Relaxed surfaces of Cr2AlC (P63/mmc)

Miller indices refer to the conventional cell with roughly a = 2.8 Å, c = 12.4 Å. A slab's termination, or an adsorbate's site, needn't be the most stable one. Unless it was free, the lattice is the bulk crystal's, which may come from another functional.

A (10-10) slab (10 Al, 10 C and 20 Cr atoms), relaxed in LDA:
40
Lattice="2.79 0 0 0 12.4769 0 0 0 27.1665" pbc="T T F"
Al 1.395 9.358 7.198
Cr 0 7.387 8.173
Cr 0 11.328 8.173
C 1.395 0.037 8.625
C 1.395 6.202 8.625
Cr 0 0.972 9.555
Cr 0 5.266 9.555
Al 0 9.358 9.665
Al 1.395 3.119 10.127
Cr 1.395 7.286 10.387
Cr 1.395 11.43 10.387
C 0 0.029 11.173
C 0 6.21 11.173
Cr 1.395 1.075 11.993
Cr 1.395 5.164 11.993
Al 1.395 9.358 12.029
Al 0 3.119 12.704
Cr 0 7.292 12.783
Cr 0 11.423 12.783
C 1.395 0 13.583
C 1.395 6.238 13.583
Cr 0 1.054 14.383
Cr 0 5.184 14.383
Al 0 9.358 14.462
Al 1.395 3.119 15.137
Cr 1.395 7.313 15.174
Cr 1.395 11.402 15.174
C 0 6.267 15.993
C 0 12.448 15.993
Cr 1.395 1.047 16.78
Cr 1.395 5.191 16.78
Al 1.395 9.358 17.039
Al 0 3.119 17.501
Cr 0 7.211 17.611
Cr 0 11.504 17.611
C 1.395 6.275 18.541
C 1.395 12.44 18.541
Cr 0 1.148 18.993
Cr 0 5.09 18.993
Al 1.395 3.119 19.968

A (10-11) slab (10 Al, 10 C and 20 Cr atoms), relaxed in LDA with the first 15 atoms held:
40
Lattice="2.79 0 0 1.395 12.7087 0 0 0 26.9348" pbc="T T F"
Cr 1.395 12.216 11.496
C 1.395 4.747 11.69
Cr 2.79 9.986 11.884
Cr 2.79 3.555 12.28
Al 1.395 1.378 12.678
C 1.395 10.871 12.876
Al 2.79 7.656 13.074
Cr 1.395 5.478 13.472
Cr 2.79 11.756 13.868
C 2.79 4.287 14.062
Cr 1.395 9.527 14.256
Cr 1.395 3.096 14.652
Al 2.79 0.919 15.051
C 2.79 10.412 15.248
Al 1.395 7.196 15.446
Cr 2.79 10.87 7.372
C 1.395 11.906 8.012
Al 2.79 8.478 8.196
Cr 1.395 6.407 8.951
Cr 2.79 12.617 9.135
C 2.79 5.163 9.172
Cr 1.395 10.457 9.49
Cr 1.395 4.081 9.933
Al 2.79 1.88 10.139
C 2.79 11.331 10.502
Al 1.395 8.168 10.684
Cr 2.79 5.939 11.093
Cr 2.79 5.042 15.798
Cr 1.395 11.289 16.238
C 1.395 3.871 16.428
Cr 2.79 9.121 16.685
Cr 2.79 2.676 17.01
Al 1.395 0.494 17.348
C 1.395 9.903 17.756
Al 2.79 6.714 17.885
Cr 1.395 4.542 18.182
Cr 2.79 10.981 18.426
C 2.79 3.444 18.918
Cr 1.395 2.185 19.155
Al 2.79 0.054 19.744

A (0001) slab (2 Al, 2 C and 4 Cr atoms), relaxed in LDA with the first 3 atoms held:
8
Lattice="2.79 0 0 -1.395 2.4162 0 0 0 24.6952" pbc="T T F"
Al 0 1.611 11.317
Cr 1.395 0.805 13.378
C 0 0 14.436
Cr 0 1.611 7.178
C 0 0 8.179
Cr 1.395 0.805 9.254
Cr 0 1.611 15.499
Al 1.395 0.805 17.547

A (20-21) slab (18 Al, 18 C and 36 Cr atoms), relaxed in LDA with the first 30 atoms held:
72
Lattice="2.79 0 0 1.395 25.0705 0 0 0 26.7074" pbc="T T F"
Al 2.79 2.484 11.15
Cr 1.395 12.928 11.352
Cr 2.79 6.641 11.553
Cr 1.395 17.032 11.75
C 2.79 24.372 11.651
Cr 2.79 10.745 11.95
Al 1.395 21.19 12.152
C 1.395 5.511 12.252
Al 2.79 14.903 12.352
Cr 2.79 0.276 12.555
Cr 2.79 19.06 12.755
C 1.395 11.72 12.854
Cr 2.79 4.381 12.952
Cr 2.79 23.164 13.152
Al 2.79 8.538 13.355
C 1.395 17.93 13.455
Al 1.395 2.251 13.555
Cr 2.79 12.695 13.757
Cr 1.395 6.408 13.957
C 1.395 24.139 14.056
Cr 2.79 16.799 14.154
Cr 1.395 10.512 14.355
Al 2.79 20.957 14.557
C 2.79 5.278 14.657
Al 1.395 14.67 14.757
Cr 1.395 0.043 14.96
Cr 1.395 18.827 15.16
C 2.79 11.487 15.258
Cr 1.395 4.148 15.357
Cr 1.395 22.931 15.557
Cr 2.79 11.187 7.381
Al 1.395 21.672 7.381
C 1.395 12.284 7.914
Cr 2.79 19.597 8.155
Al 2.79 8.878 8.431
C 1.395 18.374 8.497
Cr 2.79 23.553 8.548
Cr 2.79 13.103 8.962
C 1.395 24.689 9.127
Cr 2.79 17.357 9.34
Cr 1.395 6.889 9.378
Cr 1.395 10.986 9.52
C 2.79 5.668 9.723
Al 1.395 15.169 9.763
Al 2.79 21.423 9.812
Cr 1.395 0.449 10.162
C 2.79 11.954 10.445
Cr 1.395 19.289 10.351
Cr 1.395 4.659 10.582
Cr 1.395 23.409 10.746
Al 1.395 8.817 10.931
C 2.79 18.149 11.042
Al 2.79 2.018 15.892
C 2.79 17.716 15.868
Al 1.395 8.29 15.951
Cr 1.395 12.465 16.16
Cr 2.79 6.082 16.358
Cr 1.395 16.588 16.561
C 2.79 23.822 16.564
Cr 2.79 10.372 16.775
Al 1.395 20.689 17.046
Al 2.79 14.456 17.097
Cr 1.395 24.952 17.148
C 1.395 5.069 17.207
Cr 2.79 3.844 17.55
Cr 2.79 18.557 17.555
C 1.395 11.209 17.799
Al 1.395 1.763 18.316
Cr 2.79 12.344 18.371
C 1.395 17.53 18.391
Cr 2.79 16.299 18.743
Al 1.395 14.233 19.529

A (10-12) slab (10 Al, 10 C and 20 Cr atoms), relaxed in LDA:
40
Lattice="2.79 0 0 0 13.38 0 0 0 25.5584" pbc="T T F"
Cr 0 9.904 7.341
Al 0 7.432 7.765
C 0 3.994 8.148
C 1.395 10.829 8.131
Cr 1.395 5.268 8.151
Al 0 0.619 8.562
Cr 1.395 2.786 8.688
Cr 0 11.407 9.332
Cr 1.395 9.194 9.378
Cr 0 4.442 10.159
Al 1.395 6.718 10.159
C 1.395 3.162 10.529
C 0 9.889 10.512
Al 1.395 13.082 10.817
Cr 0 1.894 10.935
Cr 1.395 10.571 11.648
Cr 0 8.309 11.651
Cr 1.395 3.611 12.411
Al 0 5.81 12.426
C 0 2.327 12.779
C 1.395 9.017 12.779
Cr 1.395 1.043 13.147
Al 0 12.223 13.132
Cr 1.395 7.463 13.91
Cr 0 9.724 13.907
Cr 0 2.76 14.623
Al 1.395 4.952 14.741
C 1.395 1.492 15.03
C 0 8.145 15.046
Cr 0 0.212 15.399
Al 1.395 11.316 15.399
Cr 0 6.626 16.227
Cr 1.395 8.84 16.181
Cr 1.395 1.868 16.871
Al 0 4.034 16.996
C 0 0.659 17.411
C 1.395 7.204 17.428
Cr 1.395 12.765 17.408
Al 0 10.602 17.794
Cr 0 8.13 18.218

A (20-23) slab (18 Al, 18 C and 36 Cr atoms), relaxed in LDA with the first 28 atoms held:
72
Lattice="2.79 0 0 1.395 25.9853 0 0 0 25.8865" pbc="T T F"
C 1.395 3.969 11.109
Cr 2.79 2.729 11.587
Cr 1.395 11.424 11.597
Al 2.79 20.069 11.592
C 1.395 23.289 11.689
Al 1.395 0.524 11.786
Cr 2.79 9.169 11.781
Cr 1.395 17.865 11.791
C 2.79 16.624 12.269
Cr 1.395 15.384 12.747
Al 2.79 6.74 12.752
C 1.395 9.96 12.849
Cr 2.79 24.08 12.757
Al 2.79 13.18 12.946
Cr 1.395 21.824 12.941
Cr 1.395 4.535 12.951
C 2.79 3.295 13.429
Cr 1.395 2.055 13.908
Cr 2.79 10.75 13.917
Al 1.395 19.395 13.912
C 2.79 22.615 14.009
Cr 1.395 8.495 14.101
Cr 2.79 17.191 14.111
Al 1.395 25.835 14.106
C 1.395 15.95 14.589
Al 1.395 6.066 15.073
Cr 2.79 14.71 15.068
Cr 1.395 23.406 15.078
Cr 2.79 10.443 7.37
Al 2.79 7.981 7.975
C 1.395 11.421 8.098
Cr 1.395 5.85 8.543
Cr 1.395 23.068 8.529
C 2.79 4.58 8.654
Al 1.395 20.639 9.149
C 2.79 24.051 9.25
Cr 1.395 3.422 9.301
Cr 2.79 12.033 9.279
Al 2.79 1.242 9.403
Cr 1.395 9.852 9.44
Cr 2.79 18.515 9.691
C 1.395 17.256 9.804
Al 1.395 7.463 10.421
Cr 1.395 24.721 10.403
C 2.79 10.632 10.528
Al 1.395 13.9 10.471
Cr 2.79 16.113 10.463
Cr 2.79 5.202 10.62
Cr 2.79 22.51 10.613
Cr 2.79 3.889 15.227
C 2.79 9.269 15.176
Al 1.395 12.453 15.274
Cr 2.79 21.21 15.33
C 1.395 2.664 15.746
Cr 2.79 1.422 16.218
Cr 1.395 10.048 16.253
Al 2.79 18.692 16.291
Cr 1.395 16.5 16.391
Al 2.79 25.205 16.355
Cr 2.79 7.842 16.465
C 1.395 21.889 16.465
C 2.79 15.342 17.035
Cr 1.395 14.07 17.146
Cr 2.79 22.901 17.23
Al 2.79 5.349 17.456
Cr 1.395 3.169 17.556
C 1.395 8.512 17.619
Al 2.79 11.942 17.717
C 2.79 2.01 18.189
Cr 1.395 0.735 18.31
Cr 2.79 9.502 18.333
Al 1.395 24.55 18.705
